Relaxed surfaces of Ag2HgSnSe4 (I-42m)

Miller indices refer to the conventional cell with roughly a = 6.0 Å, c = 12.3 Å. A slab's termination, or an adsorbate's site, needn't be the most stable one. Unless it was free, the lattice is the bulk crystal's, which may come from another functional.

A (001) slab with H added as an adsorbate (4 Ag, 1 H, 2 Hg, 8 Se and 2 Sn atoms), relaxed in RPBE with the first 11 atoms held:
17
Lattice="6.2137 0 0 0 6.2137 0 0 0 27.0395" pbc="T T F"
Ag 0 3.107 7.193
Se 4.362 1.465 7.508
Se 1.852 4.749 7.508
Hg 0 0 9.013
Sn 3.107 3.107 9.145
Se 1.553 1.662 10.687
Se 4.66 4.552 10.687
Ag 3.107 0 12.108
Ag 0 3.107 12.431
Se 4.66 1.445 13.853
Se 1.553 4.768 13.853
Sn 0 0 15.265
Hg 3.107 3.107 15.87
Ag 3.107 0 17.341
Se 1.026 1.366 17.318
Se 5.187 4.848 17.318
H 0 0 17.896

A (001) slab (4 Ag, 2 Hg, 8 Se and 2 Sn atoms), relaxed in RPBE with the first 11 atoms held:
16
Lattice="6.2137 0 0 0 6.2137 0 0 0 27.0395" pbc="T T F"
Ag 0 3.107 7.193
Se 4.362 1.465 7.508
Se 1.852 4.749 7.508
Hg 0 0 9.013
Sn 3.107 3.107 9.145
Se 1.553 1.662 10.687
Se 4.66 4.552 10.687
Ag 3.107 0 12.108
Ag 0 3.107 12.431
Se 4.66 1.445 13.853
Se 1.553 4.768 13.853
Sn 0.007 0.009 15.392
Hg 3.12 3.118 15.53
Se 1.26 1.652 17.031
Se 4.966 4.581 17.034
Ag 3.108 0.005 17.342
